Relaxed structures from a DFT study of these cases:
- RuO4 adsorbed on a full inhibitor layer of HCOOH (bound by HCOOH + NH2* → CHO2* + NH3; 4.3 per nm²) on amorphous Si3N4 with 4.3 NH2 and 4.3 NH per nm²
- the reaction [CO2]H* + RuO4 → [CO2]ORuO2(OH)* at a full inhibitor layer of HCOOH (bound by HCOOH + NH2* → CHO2* + NH3; 4.3 per nm²) on amorphous Si3N4 with 4.3 NH2 and 4.3 NH per nm²
- the reaction RuO4 → RuO4* (in which the surface's Si-N bond parts) at a full inhibitor layer of HCOOH (bound by HCOOH + NH2* → CHO2* + NH3; 4.3 per nm²) on amorphous Si3N4 with 4.3 NH2 and 4.3 NH per nm²
- RuO4 adsorbed on a full inhibitor layer of HCOOH (bound by HCOOH + NH2* → CHO2* + NH3; 4.3 per nm²), less one molecule per cell, on amorphous Si3N4 with 4.3 NH2 and 4.3 NH per nm²
- the reaction [CO2]H* + RuO4 → [CO2]ORuO2(OH)* at a full inhibitor layer of HCOOH (bound by HCOOH + NH2* → CHO2* + NH3; 4.3 per nm²), less one molecule per cell, on amorphous Si3N4 with 4.3 NH2 and 4.3 NH per nm²
- the reaction RuO4 → RuO4* (in which the surface's Si-N bond parts) at a full inhibitor layer of HCOOH (bound by HCOOH + NH2* → CHO2* + NH3; 4.3 per nm²), less one molecule per cell, on amorphous Si3N4 with 4.3 NH2 and 4.3 NH per nm²

They can include metastable forms and reference structures, such as a clean host or a free molecule. Learned potentials proposed many of the starting structures, and made any amorphous part.

A slab (C5H23N41O14RuSi31), relaxed in r2SCAN+rVV10 with the first 39 atoms held:
115
Lattice="10.7284 0 0 0.5929 10.8538 0 0 0 25" pbc="T T F"
H 2.188 4.547 6
H 5.754 2.33 6.18
H 10.494 4.261 6.169
H 3.997 7.335 6.398
H 6.981 8.052 6.418
H 3.483 2.948 6.589
H 6.258 10.457 6.727
H 5.228 4.859 6.786
Si 1.007 4.577 6.898
H 1.956 8.568 7.009
H 10.335 1.802 7.179
N 3.734 6.919 7.282
Si 5.192 1.868 7.478
N 3.711 2.662 7.536
N 8.811 6.255 7.483
H 2.967 10.382 7.474
N 5.474 0.144 7.553
H 8.732 0.884 7.606
H 11.187 8.916 7.608
N 0.959 6.191 7.706
Si 7.428 7.49 7.714
N 8.138 0.096 7.828
Si 4.791 5.75 7.882
Si 2.231 7.385 7.867
N 10.335 8.554 8.019
N 1.193 3.546 8.275
Si 10.277 6.88 8.401
N 3.258 10.443 8.433
Si 10.619 2.415 8.501
N 6.178 6.616 8.522
Si 6.697 0.455 8.707
N 6.376 2.136 8.839
Si 2.889 3.427 8.774
Si 9.291 9.658 8.783
Si 8.696 4.95 8.914
N 7.897 8.588 8.904
N 9.094 3.269 8.985
N 3.942 4.813 9.137
N 2.371 7.853 9.543
Si 2.265 0.8 9.613
N 0.544 1.146 9.575
Si 3.476 9.262 9.64
Si 7.492 3.035 9.828
N 9.799 5.958 9.79
N 7.268 4.74 9.878
N 3.092 2.263 9.987
N 4.978 8.649 10.033
Si 6.639 8.915 10.039
Si 6.416 6.196 10.215
N 7.11 10.528 10.338
N 9.654 10.525 10.312
Si 3.924 5.095 10.828
N 3.414 10.567 10.811
Si 10.534 0.256 10.91
Si 1.951 7.078 11.107
N 7.047 7.58 11.082
N 5 6.297 11.227
N 2.288 5.345 11.262
N 7.775 2.474 11.456
Si 10.02 5.757 11.456
Si 8.432 10.33 11.503
Si 3.671 2.457 11.604
N 4.658 3.803 11.635
Si 4.684 7.941 11.641
N 0.965 9.682 11.644
N 10.507 4.117 11.842
N 11.095 7.061 11.756
N 3.021 7.999 12.14
N 4.748 1.259 12.171
N 10.481 1.362 12.286
Si 9.426 2.758 12.267
Si 1.444 4.243 12.324
Si 4.378 10.706 12.257
N 8.949 8.86 12.352
Si 6.446 1.736 12.494
N 2.214 2.705 12.532
N 8.681 5.993 12.497
Si 7.932 7.501 12.506
Si 10.628 8.575 12.455
H 4.883 4.118 12.577
N 5.28 9.276 12.606
N 7.399 0.389 12.883
Si 2.135 9.347 12.895
Si 1.295 1.406 13.202
N 2.935 10.843 13.314
H 8.724 5.449 13.353
H 5.477 9.12 13.587
H 7.802 10.686 13.705
O 6.228 2.752 13.823
O 9.013 3.168 13.824
O 1.388 4.942 13.869
O 7.014 7.561 13.931
N 0.839 8.807 13.898
O 3.614 5.242 14.111
C 2.487 5.321 14.527
O 0.763 1.798 14.734
H 0.861 8.165 14.676
H 8.936 1.355 14.78
C 5.689 2.225 14.944
C 8.844 2.435 14.946
O 3.658 8.497 14.973
O 5.526 1.045 15.118
C 7.672 7.509 15.104
O 8.868 7.442 15.201
H 2.227 5.728 15.515
C 1.486 2.344 15.731
O 2.635 2.676 15.651
H 5.428 3.007 15.664
O 8.607 2.948 15.999
H 6.977 7.543 15.953
O 3.119 10.682 16.529
H 0.861 2.455 16.627
Ru 3.711 9.11 16.556
O 5.306 9.089 17.1
O 2.742 8.152 17.547

A slab (C5H23N41O14RuSi31), relaxed in r2SCAN+rVV10 with the first 39 atoms held:
115
Lattice="10.7284 0 0 0.5929 10.8538 0 0 0 25" pbc="T T F"
H 2.188 4.547 6
H 5.754 2.33 6.18
H 10.494 4.261 6.169
H 3.997 7.335 6.398
H 6.981 8.052 6.418
H 3.483 2.948 6.589
H 6.258 10.457 6.727
H 5.228 4.859 6.786
Si 1.007 4.577 6.898
H 1.956 8.568 7.009
H 10.335 1.802 7.179
N 3.734 6.919 7.282
Si 5.192 1.868 7.478
N 3.711 2.662 7.536
N 8.811 6.255 7.483
H 2.967 10.382 7.474
N 5.474 0.144 7.553
H 8.732 0.884 7.606
H 11.187 8.916 7.608
N 0.959 6.191 7.706
Si 7.428 7.49 7.714
N 8.138 0.096 7.828
Si 4.791 5.75 7.882
Si 2.231 7.385 7.867
N 10.335 8.554 8.019
N 1.193 3.546 8.275
Si 10.277 6.88 8.401
N 3.258 10.443 8.433
Si 10.619 2.415 8.501
N 6.178 6.616 8.522
Si 6.697 0.455 8.707
N 6.376 2.136 8.839
Si 2.889 3.427 8.774
Si 9.291 9.658 8.783
Si 8.696 4.95 8.914
N 7.897 8.588 8.904
N 9.094 3.269 8.985
N 3.942 4.813 9.137
N 2.371 7.853 9.543
Si 2.272 0.799 9.612
N 0.55 1.142 9.559
Si 3.478 9.262 9.637
Si 7.493 3.037 9.826
N 9.804 5.95 9.794
N 7.267 4.743 9.876
N 3.098 2.261 9.988
N 4.976 8.633 10.015
Si 6.636 8.922 10.039
Si 6.415 6.197 10.218
N 7.104 10.537 10.341
N 9.646 10.536 10.305
Si 3.919 5.091 10.825
N 3.433 10.568 10.807
Si 10.536 0.251 10.887
Si 1.951 7.077 11.106
N 7.027 7.59 11.093
N 4.999 6.288 11.227
N 2.284 5.341 11.266
N 7.784 2.48 11.45
Si 10.01 5.764 11.468
Si 8.426 10.338 11.508
Si 3.671 2.457 11.611
N 4.658 3.799 11.618
Si 4.693 7.932 11.636
N 0.975 9.672 11.604
N 11.099 7.058 11.759
N 10.491 4.125 11.905
N 3.027 7.997 12.135
N 4.751 1.27 12.214
N 10.496 1.356 12.254
Si 9.424 2.742 12.261
Si 1.447 4.243 12.338
N 8.959 8.871 12.325
Si 4.382 10.71 12.262
Si 10.632 8.582 12.436
Si 6.456 1.759 12.508
N 2.209 2.704 12.527
N 8.675 6.011 12.504
Si 7.941 7.518 12.502
H 4.913 4.106 12.554
N 5.265 9.276 12.587
N 7.341 0.366 12.88
Si 2.134 9.352 12.869
Si 1.292 1.394 13.183
N 2.935 10.839 13.309
H 8.797 5.549 13.413
H 5.74 9.2 13.475
O 6.226 2.886 13.73
H 7.5 0.014 13.812
O 8.968 2.779 13.86
O 1.42 4.932 13.889
O 7.045 7.606 13.941
N 0.835 8.836 13.873
O 3.652 5.179 14.136
C 2.525 5.286 14.547
O 0.798 1.793 14.739
H 0.85 8.229 14.677
C 6.079 2.626 15.04
C 9.041 3.5 14.964
O 9.047 4.703 15.022
C 7.725 7.684 15.102
O 3.426 8.337 15.121
O 8.921 7.732 15.184
O 5.396 10.219 15.354
O 2.848 2.311 15.546
H 5.574 3.462 15.541
H 2.274 5.7 15.534
O 6.475 1.633 15.584
C 1.667 2.158 15.696
H 9.055 2.854 15.851
H 7.042 7.701 15.963
Ru 4.194 9.389 16.203
H 1.141 2.309 16.649
O 3.073 10.455 16.867
O 4.921 8.484 17.425

A slab (C5H23N41O14RuSi31), relaxed in r2SCAN+rVV10 with the first 39 atoms held:
115
Lattice="10.7284 0 0 0.5929 10.8538 0 0 0 25" pbc="T T F"
H 2.188 4.547 6
H 5.754 2.33 6.18
H 10.494 4.261 6.169
H 3.997 7.335 6.398
H 6.981 8.052 6.418
H 3.483 2.948 6.589
H 6.258 10.457 6.727
H 5.228 4.859 6.786
Si 1.007 4.577 6.898
H 1.956 8.568 7.009
H 10.335 1.802 7.179
N 3.734 6.919 7.282
Si 5.192 1.868 7.478
N 3.711 2.662 7.536
N 8.811 6.255 7.483
H 2.967 10.382 7.474
N 5.474 0.144 7.553
H 8.732 0.884 7.606
H 11.187 8.916 7.608
N 0.959 6.191 7.706
Si 7.428 7.49 7.714
N 8.138 0.096 7.828
Si 4.791 5.75 7.882
Si 2.231 7.385 7.867
N 10.335 8.554 8.019
N 1.193 3.546 8.275
Si 10.277 6.88 8.401
N 3.258 10.443 8.433
Si 10.619 2.415 8.501
N 6.178 6.616 8.522
Si 6.697 0.455 8.707
N 6.376 2.136 8.839
Si 2.889 3.427 8.774
Si 9.291 9.658 8.783
Si 8.696 4.95 8.914
N 7.897 8.588 8.904
N 9.094 3.269 8.985
N 3.942 4.813 9.137
N 2.371 7.853 9.543
Si 2.264 0.797 9.617
N 0.541 1.145 9.573
Si 3.481 9.262 9.639
Si 7.492 3.036 9.826
N 9.797 5.96 9.788
N 7.268 4.741 9.878
N 3.089 2.263 9.99
N 4.98 8.645 10.036
Si 6.639 8.916 10.039
Si 6.417 6.197 10.214
N 7.108 10.529 10.341
N 9.648 10.522 10.312
Si 3.928 5.091 10.829
N 3.413 10.563 10.812
Si 10.525 0.261 10.905
Si 1.957 7.072 11.107
N 7.047 7.58 11.084
N 5.003 6.293 11.231
N 2.294 5.341 11.269
N 7.776 2.476 11.45
Si 10.024 5.753 11.452
Si 8.43 10.326 11.508
Si 3.668 2.453 11.61
N 4.657 3.798 11.634
Si 4.691 7.94 11.643
N 0.954 9.683 11.632
N 11.099 7.056 11.749
N 10.512 4.112 11.823
N 3.026 7.996 12.146
N 4.747 1.258 12.183
N 10.475 1.362 12.285
Si 9.426 2.762 12.258
Si 1.443 4.234 12.322
Si 4.374 10.705 12.264
Si 10.631 8.567 12.45
N 8.951 8.855 12.362
Si 6.448 1.739 12.493
N 2.212 2.697 12.541
N 8.693 5.993 12.501
Si 7.935 7.495 12.505
H 4.894 4.109 12.575
N 5.27 9.274 12.62
N 7.399 0.392 12.878
Si 2.132 9.359 12.861
Si 1.291 1.394 13.205
H 8.721 5.433 13.346
N 2.933 10.836 13.319
H 5.497 9.135 13.597
H 7.877 10.725 13.737
O 6.238 2.783 13.8
O 9.022 3.218 13.806
O 1.37 4.916 13.875
O 6.991 7.528 13.916
N 0.866 8.777 13.881
O 3.594 5.2 14.148
C 2.463 5.265 14.558
H 0.933 8.112 14.637
O 0.738 1.757 14.741
H 8.889 1.447 14.828
C 8.811 2.535 14.949
C 5.751 2.272 14.954
C 7.579 7.448 15.116
O 5.66 1.094 15.176
O 8.769 7.381 15.286
O 9.381 10.182 15.372
H 5.463 3.068 15.648
H 2.196 5.633 15.559
O 2.657 2.485 15.686
C 1.492 2.217 15.76
H 6.838 7.459 15.926
O 8.549 3.091 15.974
H 0.877 2.32 16.664
O 11.175 8.69 16.839
Ru 9.942 9.835 16.925
O 9.971 0.394 17.596
O 8.684 9.258 17.879

A slab (C5H23N41O10Si31), relaxed in r2SCAN+rVV10 with the first 39 atoms held:
110
Lattice="10.7284 0 0 0.5929 10.8538 0 0 0 25" pbc="T T F"
H 2.188 4.547 6
H 5.754 2.33 6.18
H 10.494 4.261 6.169
H 3.997 7.335 6.398
H 6.981 8.052 6.418
H 3.483 2.948 6.589
H 6.258 10.457 6.727
H 5.228 4.859 6.786
Si 1.007 4.577 6.898
H 1.956 8.568 7.009
H 10.335 1.802 7.179
N 3.734 6.919 7.282
Si 5.192 1.868 7.478
N 3.711 2.662 7.536
N 8.811 6.255 7.483
H 2.967 10.382 7.474
N 5.474 0.144 7.553
H 8.732 0.884 7.606
H 11.187 8.916 7.608
N 0.959 6.191 7.706
Si 7.428 7.49 7.714
N 8.138 0.096 7.828
Si 4.791 5.75 7.882
Si 2.231 7.385 7.867
N 10.335 8.554 8.019
N 1.193 3.546 8.275
Si 10.277 6.88 8.401
N 3.258 10.443 8.433
Si 10.619 2.415 8.501
N 6.178 6.616 8.522
Si 6.697 0.455 8.707
N 6.376 2.136 8.839
Si 2.889 3.427 8.774
Si 9.291 9.658 8.783
Si 8.696 4.95 8.914
N 7.897 8.588 8.904
N 9.094 3.269 8.985
N 3.942 4.813 9.137
N 2.371 7.853 9.543
Si 2.265 0.798 9.616
N 0.544 1.147 9.575
Si 3.48 9.264 9.64
Si 7.493 3.034 9.827
N 9.795 5.961 9.789
N 7.268 4.74 9.88
N 3.093 2.264 9.987
N 4.98 8.644 10.034
Si 6.641 8.916 10.04
Si 6.419 6.198 10.216
N 7.11 10.53 10.341
N 9.653 10.527 10.31
Si 3.926 5.099 10.823
N 3.414 10.566 10.811
Si 10.535 0.253 10.908
Si 1.952 7.081 11.113
N 7.046 7.581 11.085
N 5.006 6.293 11.242
N 2.3 5.344 11.282
N 7.773 2.468 11.451
Si 10.017 5.754 11.455
Si 8.437 10.324 11.504
Si 3.672 2.453 11.606
N 4.657 3.801 11.624
Si 4.692 7.947 11.642
N 0.963 9.672 11.627
N 10.496 4.105 11.815
N 11.096 7.055 11.753
N 4.75 1.259 12.18
N 3.028 7.994 12.156
N 10.487 1.356 12.289
Si 9.426 2.749 12.262
Si 1.424 4.235 12.319
Si 4.372 10.707 12.265
N 8.954 8.856 12.355
Si 6.453 1.726 12.496
N 2.217 2.71 12.528
H 5.032 4.077 12.524
N 8.684 5.991 12.503
Si 7.934 7.5 12.511
Si 10.634 8.568 12.466
N 5.273 9.279 12.619
N 7.412 0.387 12.885
Si 2.125 9.36 12.881
Si 1.305 1.405 13.205
N 2.935 10.842 13.317
H 8.735 5.452 13.361
H 5.489 9.138 13.598
H 7.833 10.694 13.718
O 6.233 2.771 13.806
O 9.013 3.156 13.817
O 1.321 4.961 13.833
O 6.994 7.543 13.919
N 0.854 8.8 13.896
H 3.341 5.23 14.117
C 2.344 5.534 14.486
O 0.804 1.841 14.738
H 0.926 8.146 14.666
H 9.019 1.35 14.796
C 8.86 2.425 14.945
C 5.783 2.225 14.963
O 5.67 1.042 15.139
C 7.642 7.532 15.105
O 8.836 7.512 15.214
O 2.19 6.301 15.39
O 2.787 2.569 15.542
C 1.614 2.367 15.681
H 5.549 2.996 15.703
H 6.933 7.547 15.944
O 8.564 2.935 15.983
H 1.04 2.592 16.589

A slab (C5H23N41O14RuSi31), relaxed in r2SCAN+rVV10 with the first 39 atoms held:
115
Lattice="10.7284 0 0 0.5929 10.8538 0 0 0 25" pbc="T T F"
H 2.188 4.547 6
H 5.754 2.33 6.18
H 10.494 4.261 6.169
H 3.997 7.335 6.398
H 6.981 8.052 6.418
H 3.483 2.948 6.589
H 6.258 10.457 6.727
H 5.228 4.859 6.786
Si 1.007 4.577 6.898
H 1.956 8.568 7.009
H 10.335 1.802 7.179
N 3.734 6.919 7.282
Si 5.192 1.868 7.478
N 3.711 2.662 7.536
N 8.811 6.255 7.483
H 2.967 10.382 7.474
N 5.474 0.144 7.553
H 8.732 0.884 7.606
H 11.187 8.916 7.608
N 0.959 6.191 7.706
Si 7.428 7.49 7.714
N 8.138 0.096 7.828
Si 4.791 5.75 7.882
Si 2.231 7.385 7.867
N 10.335 8.554 8.019
N 1.193 3.546 8.275
Si 10.277 6.88 8.401
N 3.258 10.443 8.433
Si 10.619 2.415 8.501
N 6.178 6.616 8.522
Si 6.697 0.455 8.707
N 6.376 2.136 8.839
Si 2.889 3.427 8.774
Si 9.291 9.658 8.783
Si 8.696 4.95 8.914
N 7.897 8.588 8.904
N 9.094 3.269 8.985
N 3.942 4.813 9.137
N 2.371 7.853 9.543
Si 2.257 0.799 9.614
N 0.536 1.139 9.584
Si 3.476 9.269 9.643
Si 7.493 3.033 9.828
N 9.799 5.956 9.792
N 7.268 4.739 9.883
N 3.086 2.268 9.99
N 4.974 8.642 10.031
Si 6.637 8.915 10.037
Si 6.421 6.2 10.21
N 7.119 10.528 10.339
N 9.676 10.476 10.335
Si 3.925 5.115 10.819
N 3.41 10.572 10.806
Si 10.557 0.22 10.944
Si 1.935 7.109 11.105
N 7.072 7.573 11.052
N 5.012 6.302 11.247
N 2.293 5.362 11.271
N 7.769 2.467 11.454
Si 10.007 5.767 11.464
Si 8.432 10.309 11.515
Si 3.668 2.463 11.605
N 4.645 3.816 11.626
Si 4.671 7.956 11.646
N 0.994 9.678 11.741
N 11.083 7.069 11.755
N 10.495 4.125 11.852
N 4.737 1.267 12.181
N 3.012 7.982 12.155
N 10.483 1.37 12.287
Si 9.416 2.75 12.274
Si 1.428 4.246 12.289
Si 4.344 10.715 12.263
N 8.92 8.845 12.399
Si 6.442 1.719 12.493
N 2.211 2.736 12.529
H 5.048 4.081 12.518
N 8.692 6 12.53
Si 7.903 7.482 12.506
Si 10.618 8.58 12.478
N 5.27 9.299 12.593
N 7.394 0.379 12.889
Si 2.16 9.292 13.099
Si 1.292 1.424 13.196
N 2.324 0.03 13.314
H 8.669 5.435 13.375
H 5.546 9.183 13.564
H 7.805 10.678 13.716
O 6.239 2.77 13.802
O 9.017 3.135 13.836
O 1.424 5.013 13.849
H 3.432 5.433 13.806
O 6.862 7.486 13.818
N 0.745 8.77 13.961
C 2.481 5.594 14.328
O 3.251 8.696 14.628
H 8.989 1.281 14.717
O 0.796 1.87 14.731
C 6.584 6.505 14.682
H 0.77 8.136 14.745
C 8.897 2.351 14.938
O 5.257 6.409 14.943
C 5.78 2.268 14.969
O 7.366 5.715 15.126
O 5.608 1.093 15.167
O 2.431 6.308 15.329
O 2.736 2.681 15.563
C 1.571 2.42 15.684
H 5.604 3.065 15.699
Ru 4.102 7.695 15.759
O 5.584 8.864 15.869
O 8.697 2.811 16.019
H 5.335 9.774 16.099
H 0.977 2.607 16.589
O 3.801 7.39 17.359

A slab (C4H24N42O12RuSi31), relaxed in r2SCAN+rVV10 with the first 39 atoms held:
114
Lattice="10.7284 0 0 0.5929 10.8538 0 0 0 25" pbc="T T F"
H 2.188 4.547 6
H 5.754 2.33 6.18
H 10.494 4.261 6.169
H 3.997 7.335 6.398
H 6.981 8.052 6.418
H 3.483 2.948 6.589
H 6.258 10.457 6.727
H 5.228 4.859 6.786
Si 1.007 4.577 6.898
H 1.956 8.568 7.009
H 10.335 1.802 7.179
N 3.734 6.919 7.282
Si 5.192 1.868 7.478
N 3.711 2.662 7.536
N 8.811 6.255 7.483
H 2.967 10.382 7.474
N 5.474 0.144 7.553
H 8.732 0.884 7.606
H 11.187 8.916 7.608
N 0.959 6.191 7.706
Si 7.428 7.49 7.714
N 8.138 0.096 7.828
Si 4.791 5.75 7.882
Si 2.231 7.385 7.867
N 10.335 8.554 8.019
N 1.193 3.546 8.275
Si 10.277 6.88 8.401
N 3.258 10.443 8.433
Si 10.619 2.415 8.501
N 6.178 6.616 8.522
Si 6.697 0.455 8.707
N 6.376 2.136 8.839
Si 2.889 3.427 8.774
Si 9.291 9.658 8.783
Si 8.696 4.95 8.914
N 7.897 8.588 8.904
N 9.094 3.269 8.985
N 3.942 4.813 9.137
N 2.371 7.853 9.543
Si 2.259 0.801 9.612
N 0.538 1.138 9.585
Si 3.469 9.263 9.643
Si 7.492 3.032 9.842
N 9.797 5.959 9.79
N 7.271 4.742 9.884
N 3.096 2.254 9.979
N 4.973 8.647 10.016
Si 6.638 8.92 10.036
Si 6.418 6.197 10.213
N 7.119 10.53 10.337
N 9.678 10.474 10.335
Si 3.919 5.102 10.825
N 3.406 10.57 10.819
Si 10.549 0.239 10.942
Si 1.943 7.085 11.093
N 7.047 7.586 11.077
N 2.279 5.354 11.243
N 5.007 6.296 11.228
N 7.794 2.48 11.466
Si 10.02 5.766 11.459
Si 8.425 10.331 11.516
Si 3.681 2.457 11.596
N 4.658 3.801 11.585
Si 4.675 7.937 11.631
N 11.086 7.085 11.727
N 10.506 4.129 11.847
N 0.996 9.707 11.76
N 3.014 7.986 12.119
N 4.74 1.266 12.218
N 10.477 1.375 12.287
Si 9.42 2.767 12.264
Si 1.447 4.254 12.309
Si 4.362 10.721 12.266
N 8.933 8.861 12.389
N 2.214 2.719 12.504
H 4.999 4.057 12.51
N 8.716 6.027 12.533
Si 7.919 7.501 12.513
Si 10.623 8.58 12.464
Si 6.447 1.789 12.589
N 5.248 9.283 12.581
N 7.378 0.387 12.886
Si 2.184 9.252 13.077
Si 1.289 1.433 13.178
N 2.326 0.014 13.343
H 8.597 5.403 13.324
H 5.744 9.196 13.454
H 7.912 10.716 13.747
O 9.013 3.155 13.831
N 6.165 2.808 13.902
O 1.418 4.959 13.858
O 6.974 7.609 13.909
N 0.769 8.731 13.945
O 3.641 5.325 14.044
H 6.769 3.527 14.265
H 5.298 2.735 14.416
C 2.522 5.372 14.486
O 3.262 8.638 14.611
O 0.792 1.89 14.705
H 0.795 8.076 14.713
H 8.972 1.338 14.788
O 7.053 5.536 14.816
C 6.611 6.648 14.786
C 8.961 2.419 14.972
O 5.139 10.712 15.222
H 2.279 5.773 15.48
H 5.857 7.031 15.487
O 2.751 2.613 15.57
C 1.567 2.435 15.66
Ru 3.823 9.815 15.794
O 8.898 2.933 16.046
O 2.583 10.756 16.43
H 0.954 2.702 16.531
O 4.382 8.805 17.028

A slab (C4H24N42O12RuSi31), relaxed in r2SCAN+rVV10 with the first 39 atoms held:
114
Lattice="10.7284 0 0 0.5929 10.8538 0 0 0 25" pbc="T T F"
H 2.188 4.547 6
H 5.754 2.33 6.18
H 10.494 4.261 6.169
H 3.997 7.335 6.398
H 6.981 8.052 6.418
H 3.483 2.948 6.589
H 6.258 10.457 6.727
H 5.228 4.859 6.786
Si 1.007 4.577 6.898
H 1.956 8.568 7.009
H 10.335 1.802 7.179
N 3.734 6.919 7.282
Si 5.192 1.868 7.478
N 3.711 2.662 7.536
N 8.811 6.255 7.483
H 2.967 10.382 7.474
N 5.474 0.144 7.553
H 8.732 0.884 7.606
H 11.187 8.916 7.608
N 0.959 6.191 7.706
Si 7.428 7.49 7.714
N 8.138 0.096 7.828
Si 4.791 5.75 7.882
Si 2.231 7.385 7.867
N 10.335 8.554 8.019
N 1.193 3.546 8.275
Si 10.277 6.88 8.401
N 3.258 10.443 8.433
Si 10.619 2.415 8.501
N 6.178 6.616 8.522
Si 6.697 0.455 8.707
N 6.376 2.136 8.839
Si 2.889 3.427 8.774
Si 9.291 9.658 8.783
Si 8.696 4.95 8.914
N 7.897 8.588 8.904
N 9.094 3.269 8.985
N 3.942 4.813 9.137
N 2.371 7.853 9.543
Si 2.264 0.797 9.615
N 0.54 1.142 9.574
Si 3.479 9.262 9.635
Si 7.495 3.03 9.845
N 9.8 5.956 9.791
N 7.271 4.74 9.885
N 3.093 2.255 9.983
N 4.976 8.632 10.018
Si 6.638 8.915 10.036
Si 6.419 6.194 10.214
N 7.099 10.528 10.338
N 9.642 10.519 10.321
Si 3.925 5.096 10.827
N 3.422 10.562 10.811
Si 10.523 0.26 10.906
Si 1.952 7.077 11.1
N 7.053 7.58 11.075
N 5.008 6.293 11.237
N 2.289 5.348 11.259
N 7.802 2.48 11.472
Si 10.027 5.753 11.459
Si 8.412 10.339 11.512
Si 3.686 2.451 11.6
N 4.663 3.795 11.587
Si 4.683 7.936 11.634
N 0.957 9.683 11.631
N 11.097 7.065 11.745
N 10.514 4.117 11.849
N 3.021 8 12.136
N 4.749 1.266 12.225
N 10.49 1.358 12.288
Si 9.432 2.753 12.27
Si 1.453 4.24 12.319
Si 4.382 10.715 12.262
Si 10.624 8.574 12.442
N 8.938 8.861 12.38
N 2.221 2.706 12.518
H 5.01 4.051 12.51
N 8.72 6.018 12.528
Si 7.926 7.495 12.507
Si 6.453 1.792 12.594
N 5.269 9.277 12.583
N 7.38 0.387 12.891
Si 2.131 9.352 12.869
Si 1.308 1.405 13.185
H 8.609 5.406 13.33
N 2.932 10.836 13.314
H 5.711 9.178 13.485
H 7.89 10.703 13.742
O 9.036 3.132 13.842
N 6.173 2.818 13.902
O 1.417 4.933 13.873
O 6.985 7.591 13.911
N 0.846 8.795 13.887
O 3.638 5.301 14.077
H 6.791 3.52 14.277
H 5.31 2.741 14.422
C 2.516 5.337 14.513
H 0.94 8.119 14.631
O 0.821 1.817 14.73
H 8.998 1.301 14.772
O 7.124 5.527 14.834
C 6.647 6.624 14.788
C 8.976 2.379 14.972
O 3.668 8.503 15.135
O 5.31 10.701 15.293
H 2.265 5.723 15.512
H 5.871 6.982 15.477
O 2.815 2.47 15.568
C 1.633 2.293 15.689
O 8.899 2.877 16.053
Ru 4.218 9.741 16.158
H 1.055 2.508 16.598
O 2.918 10.636 16.743
O 5.035 9.038 17.45

A slab (C4H24N42O12RuSi31), relaxed in r2SCAN+rVV10 with the first 39 atoms held:
114
Lattice="10.7284 0 0 0.5929 10.8538 0 0 0 25" pbc="T T F"
H 2.188 4.547 6
H 5.754 2.33 6.18
H 10.494 4.261 6.169
H 3.997 7.335 6.398
H 6.981 8.052 6.418
H 3.483 2.948 6.589
H 6.258 10.457 6.727
H 5.228 4.859 6.786
Si 1.007 4.577 6.898
H 1.956 8.568 7.009
H 10.335 1.802 7.179
N 3.734 6.919 7.282
Si 5.192 1.868 7.478
N 3.711 2.662 7.536
N 8.811 6.255 7.483
H 2.967 10.382 7.474
N 5.474 0.144 7.553
H 8.732 0.884 7.606
H 11.187 8.916 7.608
N 0.959 6.191 7.706
Si 7.428 7.49 7.714
N 8.138 0.096 7.828
Si 4.791 5.75 7.882
Si 2.231 7.385 7.867
N 10.335 8.554 8.019
N 1.193 3.546 8.275
Si 10.277 6.88 8.401
N 3.258 10.443 8.433
Si 10.619 2.415 8.501
N 6.178 6.616 8.522
Si 6.697 0.455 8.707
N 6.376 2.136 8.839
Si 2.889 3.427 8.774
Si 9.291 9.658 8.783
Si 8.696 4.95 8.914
N 7.897 8.588 8.904
N 9.094 3.269 8.985
N 3.942 4.813 9.137
N 2.371 7.853 9.543
Si 2.213 0.803 9.612
N 0.515 1.129 9.618
Si 3.435 9.28 9.654
Si 7.5 3.031 9.832
N 9.801 5.972 9.799
N 7.269 4.74 9.875
N 3.085 2.243 9.967
N 4.959 8.732 10.022
Si 6.629 8.936 10.009
Si 6.387 6.176 10.197
N 7.163 10.534 10.305
N 9.78 10.404 10.374
Si 3.893 5.105 10.814
N 3.239 10.553 10.868
Si 10.615 0.172 11.087
Si 1.927 7.075 11.086
N 6.916 7.599 11.077
N 2.25 5.356 11.219
N 4.971 6.297 11.188
N 7.828 2.47 11.443
Si 9.996 5.767 11.472
Si 8.444 10.326 11.478
Si 3.707 2.475 11.559
N 4.669 3.823 11.557
Si 4.746 7.947 11.6
N 11.082 7.08 11.812
N 10.499 4.145 11.874
N 4.814 1.268 12.052
N 3.055 7.931 12.082
N 8.807 8.819 12.239
Si 4.393 10.763 12.206
N 10.54 1.406 12.319
Si 9.439 2.761 12.266
Si 1.446 4.276 12.312
N 0.881 9.659 12.301
Si 6.484 1.779 12.536
N 2.253 2.776 12.493
H 5.003 4.071 12.487
N 8.638 6.015 12.478
Si 7.813 7.48 12.496
N 5.219 9.312 12.605
Si 10.418 8.46 12.651
N 7.431 0.39 12.857
Si 1.336 1.543 13.245
Si 2.214 8.939 13.195
H 8.556 5.428 13.305
N 2.611 0.385 13.433
H 5.424 9.177 13.587
H 7.888 10.678 13.684
O 9 3.115 13.83
N 6.153 2.781 13.851
O 1.455 4.92 13.885
O 6.862 7.534 13.879
H 1.356 7.005 13.998
O 3.7 5.097 14.092
O 2.92 10.038 14.187
H 5.266 2.723 14.331
H 6.768 3.46 14.271
O 10.018 8.153 14.258
N 1.772 7.827 14.443
C 2.6 5.111 14.577
H 9.005 1.27 14.74
O 0.763 1.872 14.766
O 7.144 5.504 14.847
C 6.627 6.583 14.809
C 8.935 2.343 14.953
H 5.889 6.939 15.539
H 2.386 5.305 15.633
O 2.613 2.602 15.835
Ru 11.149 8.33 15.754
C 1.478 2.221 15.855
O 8.8 2.825 16.034
O 11.205 9.975 16.069
H 0.858 2.124 16.755
O 0.401 7.038 16.812
